Relaxed structures from a DFT study of these cases:
- an O vacancy with 2 N in place of 2 O beside it near the interface of amorphous HfO2 on amorphous InGa3Zn2O8
- an O vacancy near the interface of amorphous HfO2 on amorphous InGa3Zn2O8

They can include metastable forms and reference structures, such as a clean host or a free molecule. Learned potentials proposed many of the starting structures, and made any amorphous part.

A periodic cell (Ga30Hf40In10N2O157Zn20, charge +4), relaxed in r2SCAN:
259
Lattice="11 0 0 0 11 0 0 0 25.96" pbc="T T T"
Ga 0.905 4.867 0.19
O 0.654 1.396 0.43
Ga 1.872 9.334 0.519
O 4.457 10.935 0.637
O 4.584 5.707 0.729
O 0.641 7.992 0.762
Zn 4.891 1.845 0.936
O 3.514 8.44 0.875
In 9.676 2.415 0.994
O 10.323 5.814 0.955
O 7.734 9.912 1.345
O 1.906 5.57 1.642
O 7.277 5.824 1.73
Zn 7.195 7.92 1.747
Zn 7.325 0.792 1.798
In 9.831 9.808 1.842
O 1.06 10.343 1.881
Zn 5.775 4.558 2.047
Ga 1.471 1.314 2.129
O 3.266 1.962 2.089
Ga 4.622 9.76 2.082
O 6.27 2.609 2.155
Zn 2.781 3.848 2.307
Ga 0.541 6.795 2.26
O 9.157 7.763 2.337
O 9.389 0.857 2.448
In 3.519 6.81 2.408
O 0.902 3.148 2.519
O 8.984 3.651 2.537
Ga 8.997 5.526 2.543
O 5.377 8.078 2.76
O 5.866 0.036 3.088
O 1.735 7.852 3.199
O 4.209 4.808 3.316
O 3.405 10.145 3.416
Zn 4.134 1.009 3.648
Zn 7.597 2.896 3.624
O 10.682 5.784 3.565
Ga 1.544 9.684 3.649
O 1.215 0.739 3.994
Ga 0.414 4.144 3.993
O 10.364 9.633 4.027
O 8.297 5.978 4.334
In 10.13 0.839 4.459
In 9.162 7.889 4.488
Ga 5.616 7.821 4.593
Ga 6.821 10.641 4.599
O 3.742 7.006 4.689
O 7.212 8.863 4.746
O 8.091 0.993 4.986
O 10.416 2.991 5.039
O 1.874 4.78 5.074
Ga 3.734 5.127 5.102
O 6.736 3.545 5.173
O 3.741 1.892 5.257
O 1.748 9.465 5.545
Ga 7.385 5.161 5.671
O 5.994 6.367 5.655
Ga 2.972 8.185 5.879
In 1.982 1.029 5.958
Zn 5.147 2.812 6.136
O 6.01 0.26 6.153
O 4.734 8.775 6.294
O 9.925 7.746 6.446
O 10.8 0.302 6.49
Zn 0.047 9.311 6.521
Zn 1.436 5.619 6.742
Ga 7.58 1.243 6.816
Ga 10.595 3.286 6.833
O 4.157 4.456 6.784
Zn 6.043 7.445 7.21
Ga 4.83 10.393 7.209
O 1.223 2.515 7.251
O 2.286 7.237 7.331
O 10.779 5.023 7.404
O 3.094 10.929 7.438
O 8.04 5.305 7.469
O 6.407 2.426 7.637
O 9.138 2.39 7.596
Ga 9.546 6.428 7.668
O 8.319 10.878 7.943
Ga 10.006 0.697 8.154
O 7.368 7.994 8.427
O 4.886 6.594 8.523
O 0.478 9.643 8.49
Ga 4.359 4.601 8.663
Zn 2.127 2.315 8.86
In 7.713 3.584 8.897
Ga 2.216 10.16 8.887
O 5.621 10.501 8.92
Ga 3.206 7.196 8.964
Zn 5.517 1.544 9.21
O 4.01 2.8 9.185
Ga 7.455 9.702 9.168
O 10.236 7.026 9.346
O 2.818 5.508 9.604
O 3.411 8.917 9.587
O 10.581 1.185 9.775
O 5.977 4.619 9.791
Ga 10.526 8.814 9.83
O 2.312 0.558 10.018
In 6.436 6.828 9.996
O 7.249 1.902 10.186
O 8.893 9.471 10.389
O 8.971 4.254 10.478
O 1.607 3.097 10.567
Ga 4.784 9.889 10.746
Ga 9.811 6.044 10.892
O 6.441 8.96 10.882
In 10.575 2.927 11.012
Zn 0.709 0.225 11.178
O 0.655 9.242 11.245
O 4.933 0.776 11.275
Ga 2.15 4.879 11.258
O 8.107 6.7 11.254
In 3.209 1.975 11.422
O 0.234 4.975 11.409
Ga 5.267 4.618 11.638
O 5.166 6.43 11.652
Ga 6.473 1.809 11.821
O 3.619 3.939 11.99
Ga 8.172 8.481 12.011
Zn 8.002 4.28 12.276
O 10.564 1.368 12.448
O 4.139 9.161 12.366
O 10.291 6.948 12.633
Zn 9.104 0.244 12.672
N 6.315 3.497 12.728
O 2.096 6.196 12.723
O 2.129 0.772 12.781
Zn 5.539 7.942 12.778
Ga 0.066 8.597 12.889
O 7.242 0.558 12.955
O 9.441 9.442 13.049
Zn 2.988 10.158 13.396
O 1.084 3.496 13.476
O 9.414 4.253 13.478
Hf 0.22 5.288 13.58
O 7.234 8.001 13.558
Hf 0.928 1.694 14.186
O 1.398 8.55 14.158
Hf 2.753 6.996 14.44
N 4.454 5.534 14.594
O 4.929 6.69 14.66
Zn 8.24 6.813 14.702
Hf 6.637 0.657 14.857
O 4.911 1.831 14.939
Hf 5.868 3.695 14.992
O 10.129 2.159 15.145
O 1.546 5.677 15.186
O 2.825 10.462 15.223
O 0.202 10.861 15.159
O 7.495 2.464 15.299
O 7.295 5.129 15.315
O 10.019 5.772 15.373
O 5.37 10.224 15.533
Hf 9.087 3.891 15.597
O 8.073 10.562 15.63
O 2.212 2.043 15.779
Hf 9.63 0.556 16.25
Hf 1.299 9.514 16.266
Hf 3.908 0.685 16.392
O 7.879 7.637 16.425
O 2.688 7.854 16.445
O 10.886 7.943 16.687
Hf 6.347 8.963 16.786
O 10.945 3.891 16.912
O 5.441 3.987 16.914
Hf 0.508 6.026 16.916
O 5.392 7.212 17.304
O 5.749 1.038 17.534
Hf 1.779 3.026 17.457
O 8.433 4.277 17.5
Hf 6.877 5.688 17.65
O 10.446 10.251 17.61
O 2.501 10.46 17.672
O 9.328 1.672 17.913
O 2.124 4.989 17.886
Hf 9.225 8.358 17.874
O 3.448 2.01 18.074
O 7.682 9.709 18.11
O 5.113 9.536 18.314
Hf 3.655 8.047 18.361
O 0.847 1.728 18.609
Hf 5.338 2.867 18.71
Hf 9.945 3.572 18.813
O 10.664 5.753 18.767
O 8.184 6.798 18.782
O 1.644 7.649 18.983
Hf 10.089 0.386 19.35
O 6.04 4.847 19.252
Hf 6.42 10.976 19.381
Hf 2.697 0.467 19.497
O 3.822 6.465 19.575
O 10.122 8.394 19.648
O 6.94 2.107 19.715
Hf 1.748 5.712 19.851
O 4.651 0.903 20.068
O 0.737 3.914 20.122
O 8.795 4.468 20.143
O 3.179 9.46 20.1
O 0.825 10.745 20.191
O 8.381 10.876 20.275
O 4.315 3.416 20.392
O 9.851 2.11 20.48
Hf 9.44 6.424 20.46
Hf 0.983 8.756 20.621
O 2.359 1.72 21.143
Hf 4.77 5.321 21.088
O 6.185 9.775 21.06
O 0.42 6.729 21.239
Hf 7.658 3.203 21.303
O 8.103 7.66 21.346
Hf 0.559 2.423 21.538
O 2.675 5.558 21.642
O 6.657 4.867 21.89
Hf 4.38 9.028 21.875
Hf 8.162 9.601 21.884
Hf 4.251 2.03 22.009
O 5.322 7.159 21.988
O 10.339 9.494 21.963
O 2.329 8.358 22.167
O 9.138 5.598 22.389
O 6.267 2.105 22.469
O 4.151 10.958 22.503
O 4.27 3.984 22.856
Hf 7.265 6.623 22.923
O 8.719 2.822 22.983
O 0.532 3.564 23.125
Hf 1.67 6.671 23.071
O 0.45 0.988 23.225
O 7.322 8.629 23.549
O 8.734 10.751 23.537
Hf 10.735 10.168 23.776
Hf 9.648 4.416 23.944
O 0.366 8.18 23.944
O 4.339 8.913 23.998
O 3.231 1.748 24.051
Hf 7.157 2.136 24.394
O 3.174 6.317 24.361
O 0.356 5.783 24.517
O 5.865 5.903 24.457
Hf 3.978 10.862 24.542
O 6.114 0.268 24.594
Hf 1.316 2.187 24.677
O 8.594 6.377 24.674
Hf 4.197 4.442 24.754
O 1.951 10.33 24.946
O 8.115 3.806 25.2
Hf 7.542 9.945 25.181
Hf 4.705 7.43 25.332
O 5.493 2.97 25.362
Hf 10.236 7.358 25.39
O 10.735 3.491 25.522
O 2.389 3.822 25.532
O 9.66 9.391 25.532
Zn 7.257 5.419 25.823
O 8.194 1.169 25.897
O 6.369 8.325 25.94

A periodic cell (Ga30Hf40In10N2O157Zn20, charge +3, net moment 1 μB), relaxed in r2SCAN:
259
Lattice="11 0 0 0 11 0 0 0 25.96" pbc="T T T"
Ga 0.919 4.877 0.193
O 0.669 1.396 0.444
Ga 1.886 9.35 0.533
O 4.448 10.949 0.632
O 4.597 5.728 0.725
O 0.666 7.996 0.759
Zn 4.883 1.854 0.943
O 3.53 8.455 0.878
In 9.708 2.432 1.034
O 10.331 5.827 0.953
O 7.75 9.936 1.334
O 1.913 5.576 1.65
O 7.291 5.854 1.722
Zn 7.339 0.819 1.78
Zn 7.209 7.948 1.76
In 9.844 9.83 1.853
O 1.067 10.349 1.897
Zn 5.804 4.568 2.033
Ga 1.478 1.32 2.148
O 3.266 1.978 2.102
Ga 4.63 9.776 2.084
O 6.272 2.615 2.154
Zn 2.772 3.857 2.335
Ga 0.545 6.808 2.266
O 9.184 7.798 2.336
In 3.534 6.823 2.401
O 9.408 0.869 2.46
O 0.88 3.151 2.521
O 8.949 3.662 2.546
Ga 8.999 5.532 2.55
O 5.389 8.098 2.771
O 5.871 0.051 3.061
O 1.746 7.866 3.191
O 4.242 4.816 3.286
O 3.411 10.179 3.41
O 10.679 5.791 3.561
Zn 4.153 1.03 3.662
Zn 7.574 2.892 3.654
Ga 1.563 9.693 3.671
O 1.223 0.751 4.013
Ga 0.437 4.165 4.013
O 10.367 9.664 4.045
O 8.276 6.026 4.303
In 10.135 0.859 4.484
In 9.179 7.913 4.498
Ga 5.614 7.83 4.617
Ga 6.822 10.646 4.57
O 3.756 7.008 4.666
O 7.218 8.875 4.739
O 8.064 1.044 4.931
O 10.404 3.021 5.042
O 1.913 4.75 5.031
Ga 3.749 5.138 5.057
O 3.738 1.96 5.239
O 6.692 3.606 5.177
O 1.77 9.445 5.553
Ga 7.423 5.198 5.674
O 5.997 6.374 5.692
Ga 2.939 8.111 5.906
In 1.996 1.077 5.967
O 5.972 0.268 6.095
Zn 5.095 2.893 6.169
O 4.716 8.761 6.286
O 10.833 0.346 6.518
O 9.921 7.798 6.454
Zn 0.082 9.332 6.543
Ga 7.525 1.281 6.755
Ga 10.586 3.334 6.837
O 3.96 4.522 6.841
Zn 1.814 5.195 6.979
O 1.286 2.646 7.194
Zn 6.042 7.465 7.245
Ga 4.835 10.384 7.187
O 2.286 7.146 7.331
O 10.942 5.028 7.446
O 8.201 5.302 7.395
O 3.113 10.965 7.43
O 6.37 2.443 7.603
O 9.117 2.43 7.558
Ga 9.709 6.418 7.64
O 8.274 10.908 7.821
Ga 9.928 0.729 8.144
O 4.867 6.636 8.541
O 7.344 8.018 8.476
O 0.555 9.581 8.487
Zn 2.083 2.322 8.849
Ga 4.419 4.622 8.759
In 7.738 3.604 8.867
Ga 2.255 10.171 8.881
O 5.625 10.504 8.899
Ga 3.19 7.22 8.96
Ga 7.449 9.743 9.136
Zn 5.509 1.555 9.185
O 3.995 2.807 9.189
O 10.16 7.08 9.383
O 6.101 4.661 9.609
O 2.789 5.515 9.578
O 3.429 8.934 9.614
O 10.595 1.257 9.71
Ga 10.501 8.868 9.818
O 2.282 0.588 9.99
In 6.436 6.753 10.003
O 7.271 1.884 10.143
O 8.975 9.829 10.226
O 1.56 3.125 10.526
O 8.932 4.278 10.528
Ga 4.836 9.879 10.785
Ga 9.744 6.089 10.934
O 6.535 9.041 10.92
In 10.559 2.951 11.063
Zn 0.726 0.246 11.165
O 4.91 0.783 11.236
Ga 2.089 4.9 11.216
O 8.055 6.761 11.321
O 0.568 9.268 11.29
In 3.204 2.008 11.366
O 0.194 5.032 11.39
O 5.116 6.474 11.596
Ga 6.433 1.858 11.759
Zn 8.999 0.097 11.876
O 3.509 3.944 11.969
Ga 7.9 8.426 12.208
Zn 7.915 4.223 12.275
Ga 5.042 4.817 12.332
O 10.455 1.28 12.367
O 4.155 9.213 12.398
O 2.059 6.205 12.732
O 10.226 6.937 12.697
O 7.287 0.562 12.786
O 2.134 0.8 12.765
N 6.257 3.432 12.797
Ga 10.889 8.636 12.903
O 9.241 9.46 12.936
Zn 5.309 7.804 12.983
O 0.92 3.457 13.339
Zn 3.112 10.309 13.443
O 9.304 4.334 13.523
Hf 0.165 5.275 13.579
O 7.058 7.889 13.758
Hf 0.831 1.671 14.128
N 4.772 5.307 14.236
O 1.18 8.536 14.222
Hf 2.572 7.076 14.44
O 4.594 6.614 14.563
Hf 6.674 0.625 14.667
Zn 8.253 6.694 14.738
O 4.941 1.714 15.075
O 10.105 2.193 15.137
Hf 5.84 3.594 15.147
O 1.547 5.6 15.169
O 0.12 10.872 15.16
O 7.535 2.371 15.34
O 5.421 10.158 15.293
O 2.838 10.282 15.281
O 7.269 5.064 15.448
O 10.035 5.766 15.416
Hf 9.08 3.892 15.648
O 7.988 10.513 15.64
O 2.087 2.047 15.665
Hf 9.518 0.599 16.201
Hf 1.161 9.519 16.276
O 7.884 7.566 16.447
Hf 4.054 0.344 16.531
O 2.497 7.75 16.511
Hf 6.333 8.896 16.606
O 10.81 7.931 16.764
O 10.966 3.898 16.925
Hf 0.56 6.045 16.941
O 5.43 3.957 17.036
Hf 1.811 2.974 17.359
O 5.409 7.233 17.405
O 5.861 1.037 17.626
O 8.457 4.271 17.562
O 10.29 10.258 17.582
Hf 6.872 5.654 17.698
O 2.289 10.485 17.686
O 4.772 9.706 17.779
O 9.334 1.699 17.895
O 2.147 4.926 17.91
Hf 9.14 8.352 17.914
O 3.465 1.9 18.013
O 7.464 9.593 18.114
Hf 3.604 8.014 18.316
O 0.843 1.791 18.627
Hf 5.32 2.824 18.759
Hf 10.009 3.576 18.826
O 10.704 5.716 18.792
O 8.185 6.762 18.828
O 1.634 7.602 19.01
Hf 10.141 0.423 19.305
O 6.065 4.807 19.333
Hf 6.49 0.039 19.362
Hf 2.706 0.459 19.489
O 3.828 6.443 19.576
O 10.122 8.354 19.651
O 6.963 2.096 19.776
Hf 1.773 5.671 19.87
O 3.277 9.437 20.027
O 4.671 0.907 20.063
O 0.732 3.926 20.232
O 8.834 4.45 20.169
O 0.843 10.712 20.161
O 8.432 10.831 20.194
O 4.258 3.412 20.405
O 9.864 2.091 20.499
Hf 9.467 6.397 20.474
Hf 0.96 8.728 20.612
O 6.199 9.755 20.989
Hf 4.786 5.318 21.09
O 2.356 1.673 21.153
Hf 7.678 3.227 21.325
O 0.432 6.718 21.269
O 8.133 7.652 21.36
Hf 0.562 2.405 21.563
O 2.698 5.57 21.669
Hf 4.405 9.026 21.847
O 6.666 4.873 21.929
Hf 8.173 9.594 21.856
Hf 4.253 2.028 22.02
O 5.337 7.162 21.978
O 10.344 9.485 21.955
O 2.346 8.379 22.134
O 9.143 5.588 22.409
O 6.269 2.117 22.488
O 4.187 10.952 22.495
O 4.281 3.981 22.871
Hf 7.275 6.631 22.93
O 8.736 2.817 22.999
Hf 1.693 6.694 23.073
O 0.461 0.977 23.249
O 0.538 3.542 23.161
O 7.301 8.655 23.523
O 8.74 10.746 23.513
Hf 10.737 10.165 23.77
O 0.389 8.191 23.944
O 3.236 1.737 24.041
Hf 9.666 4.415 23.955
O 4.346 8.912 23.989
Hf 7.16 2.158 24.408
O 3.185 6.331 24.375
O 0.372 5.79 24.516
O 5.873 5.923 24.458
Hf 3.988 10.856 24.538
O 6.127 0.281 24.611
Hf 1.328 2.185 24.693
O 8.603 6.423 24.677
Hf 4.207 4.461 24.762
O 1.968 10.334 24.955
O 8.11 3.843 25.187
Hf 7.556 9.954 25.168
Hf 4.72 7.447 25.334
O 5.493 2.985 25.377
Hf 10.257 7.368 25.393
O 10.744 3.5 25.547
O 2.402 3.825 25.534
O 9.673 9.4 25.523
Zn 7.272 5.458 25.82
O 8.224 1.199 25.893
O 6.389 8.34 25.937

A periodic cell (Ga30Hf40In10N2O157Zn20, charge +2), relaxed in r2SCAN:
259
Lattice="11 0 0 0 11 0 0 0 25.96" pbc="T T T"
Ga 0.898 4.874 0.174
O 0.675 1.394 0.442
Ga 1.878 9.334 0.533
O 4.441 10.943 0.636
O 4.593 5.718 0.697
O 0.667 7.969 0.732
Zn 4.875 1.853 0.946
O 10.308 5.812 0.941
O 3.526 8.442 0.869
In 9.73 2.414 1.054
O 7.721 9.938 1.334
O 1.899 5.561 1.628
O 7.281 5.835 1.709
Zn 7.333 0.826 1.776
Zn 7.199 7.933 1.778
In 9.82 9.819 1.869
O 1.048 10.331 1.891
Zn 5.8 4.552 2.035
O 3.253 1.966 2.103
O 6.269 2.602 2.139
Ga 4.63 9.767 2.089
Ga 1.469 1.296 2.161
Zn 2.739 3.841 2.313
Ga 0.532 6.788 2.252
O 9.175 7.789 2.324
In 3.527 6.813 2.394
O 9.409 0.851 2.47
O 0.85 3.126 2.519
O 8.927 3.637 2.543
Ga 8.987 5.503 2.547
O 5.385 8.088 2.773
O 5.855 0.046 3.062
O 4.216 4.802 3.244
O 1.735 7.848 3.166
O 3.392 10.164 3.392
O 10.672 5.764 3.545
Zn 4.133 1.012 3.675
Zn 7.559 2.868 3.669
Ga 1.548 9.67 3.67
O 1.221 0.725 4.021
Ga 0.428 4.141 4.032
O 10.363 9.634 4.04
O 8.267 6 4.284
In 10.137 0.832 4.509
In 9.181 7.879 4.507
O 3.763 6.985 4.643
Ga 5.62 7.821 4.63
Ga 6.814 10.63 4.565
O 7.232 8.863 4.698
O 8.058 1.026 4.922
O 1.899 4.716 5.036
Ga 3.725 5.11 5.019
O 10.403 2.99 5.057
O 6.635 3.607 5.143
O 3.732 1.908 5.266
O 1.767 9.4 5.537
Ga 7.417 5.165 5.665
O 6.036 6.386 5.702
Ga 2.951 8.08 5.904
In 1.998 1.022 6.003
O 5.977 0.217 6.105
Zn 5.07 2.85 6.238
O 4.733 8.722 6.281
O 10.842 0.292 6.529
O 9.92 7.75 6.462
Zn 0.098 9.274 6.561
Ga 7.545 1.22 6.761
O 3.997 4.538 6.767
Ga 10.608 3.286 6.861
Zn 1.869 5.11 7.055
O 1.299 2.594 7.231
Ga 4.846 10.337 7.21
O 2.288 7.117 7.309
Zn 6.047 7.41 7.29
O 10.964 4.988 7.446
O 8.232 5.238 7.36
O 3.107 10.861 7.434
O 6.426 2.4 7.587
O 9.149 2.361 7.563
Ga 9.72 6.362 7.654
O 8.286 10.831 7.792
Ga 9.929 0.657 8.172
O 7.368 7.925 8.522
O 0.559 9.518 8.491
O 4.878 6.586 8.579
Ga 4.449 4.54 8.707
Zn 2.129 2.219 8.888
O 4.019 2.717 8.867
In 7.776 3.559 8.859
Ga 3.186 7.138 8.942
Ga 2.272 10.062 8.903
O 5.649 10.436 8.915
Ga 7.474 9.668 9.143
Zn 5.526 1.542 9.207
O 2.737 5.361 9.364
O 10.128 7.018 9.414
O 6.123 4.606 9.542
O 3.435 8.831 9.626
O 10.595 1.22 9.729
Ga 10.495 8.801 9.821
O 2.318 0.479 10.009
In 6.441 6.658 10.064
O 7.299 1.868 10.15
O 9.022 9.855 10.166
O 8.918 4.248 10.518
O 1.563 2.92 10.597
Ga 4.908 9.877 10.802
O 6.594 8.987 10.923
Ga 2.147 4.711 11.048
Ga 9.805 6.008 10.994
Zn 0.684 0.186 11.12
In 10.503 2.899 11.12
O 4.978 0.816 11.181
O 0.225 4.885 11.328
O 0.555 9.216 11.281
In 3.167 1.798 11.518
O 8.06 6.617 11.451
O 3.729 3.76 11.561
O 5.158 6.421 11.675
Ga 6.468 1.94 11.77
Zn 8.968 0.001 11.884
Zn 7.91 4.446 12.301
Ga 7.775 8.316 12.296
O 10.441 1.2 12.411
O 4.252 9.307 12.402
Ga 4.868 4.812 12.459
O 2.236 5.868 12.5
O 10.377 6.819 12.697
O 2.07 0.563 12.798
O 7.307 0.607 12.793
N 6.289 3.522 12.803
Ga 10.882 8.557 12.898
O 9.193 9.324 12.894
Zn 5.081 7.743 13.092
Zn 2.708 9.741 13.343
O 1.048 3.358 13.427
O 9.396 4.276 13.484
Hf 0.669 5.328 13.518
O 6.95 7.834 13.857
Hf 0.829 1.555 14.091
O 1.211 8.639 14.136
N 4.639 5.271 14.359
O 4.242 6.672 14.482
Hf 6.755 0.657 14.688
Zn 8.315 6.721 14.736
O 4.981 1.77 14.907
Hf 5.892 3.693 14.958
O 10.161 2.132 15.17
O 2.975 10.231 15.222
O 7.545 2.426 15.336
O 1.832 5.398 15.337
O 0.243 10.86 15.334
O 10.144 5.807 15.362
Hf 9.187 3.896 15.476
O 7.343 5.077 15.465
O 5.493 10.256 15.498
O 8.121 10.528 15.553
O 2.237 1.887 15.662
Hf 1.381 9.351 16.101
Hf 3.729 5.774 16.217
Hf 3.978 0.607 16.269
Hf 9.602 0.558 16.277
O 7.912 7.538 16.494
O 10.874 7.96 16.725
Hf 6.329 8.859 16.653
O 4.972 4.065 16.826
Hf 0.567 6.051 16.806
O 2.579 7.547 16.76
O 0.002 3.889 16.907
O 5.286 7.036 17.102
Hf 1.797 2.951 17.27
O 8.535 4.283 17.498
O 5.742 1.054 17.569
Hf 7.076 5.678 17.64
O 2.509 10.275 17.701
O 10.26 10.25 17.71
O 2.313 4.922 17.843
O 9.337 1.704 17.948
Hf 9.234 8.394 17.901
O 3.425 1.932 17.994
O 7.594 9.655 18.031
O 5.127 9.473 18.207
O 0.883 1.744 18.549
Hf 3.55 8.201 18.488
Hf 5.277 2.841 18.682
O 10.784 5.747 18.745
Hf 10.026 3.575 18.786
O 8.209 6.797 18.84
O 6.057 4.783 19.124
O 1.632 7.688 19.173
Hf 6.404 10.962 19.297
Hf 10.068 0.409 19.37
Hf 2.667 0.483 19.42
O 3.846 6.483 19.52
O 6.911 2.105 19.712
O 10.116 8.359 19.692
Hf 1.764 5.713 19.835
O 4.629 0.917 20.029
O 8.84 4.463 20.116
O 0.768 3.92 20.166
O 3.221 9.521 20.163
O 0.819 10.758 20.18
O 8.35 10.844 20.224
O 4.281 3.429 20.356
O 9.86 2.126 20.508
Hf 9.481 6.406 20.472
Hf 0.928 8.79 20.708
Hf 4.773 5.328 21.042
O 6.166 9.761 21.017
O 2.36 1.695 21.138
Hf 7.683 3.195 21.261
O 0.415 6.702 21.298
O 8.137 7.658 21.365
Hf 0.576 2.427 21.548
O 2.701 5.599 21.622
O 6.659 4.875 21.812
Hf 4.395 9.046 21.901
Hf 8.118 9.601 21.87
Hf 4.256 2.023 21.978
O 5.319 7.156 21.964
O 10.301 9.534 21.971
O 2.33 8.383 22.202
O 9.115 5.569 22.384
O 6.274 2.121 22.457
O 4.201 10.978 22.52
O 4.273 3.986 22.826
Hf 7.254 6.614 22.902
O 8.728 2.811 22.97
O 0.544 3.561 23.14
Hf 1.671 6.682 23.07
O 0.437 0.986 23.245
O 7.261 8.639 23.524
O 8.697 10.752 23.534
Hf 10.7 10.182 23.796
Hf 9.643 4.408 23.935
O 0.339 8.194 23.927
O 3.221 1.753 24.041
O 4.338 8.928 24.017
Hf 7.167 2.145 24.386
O 5.86 5.902 24.423
O 3.179 6.319 24.355
O 0.348 5.791 24.508
O 6.117 0.279 24.619
Hf 3.972 10.877 24.556
Hf 1.315 2.186 24.687
Hf 4.199 4.44 24.73
O 8.585 6.417 24.65
O 1.952 10.333 24.958
O 8.074 3.853 25.139
Hf 7.525 9.938 25.179
Hf 4.71 7.426 25.332
O 5.481 2.969 25.353
Hf 10.229 7.365 25.391
O 10.721 3.489 25.529
O 2.385 3.831 25.513
O 9.647 9.397 25.534
Zn 7.252 5.462 25.806
O 8.227 1.215 25.895
O 6.386 8.304 25.943
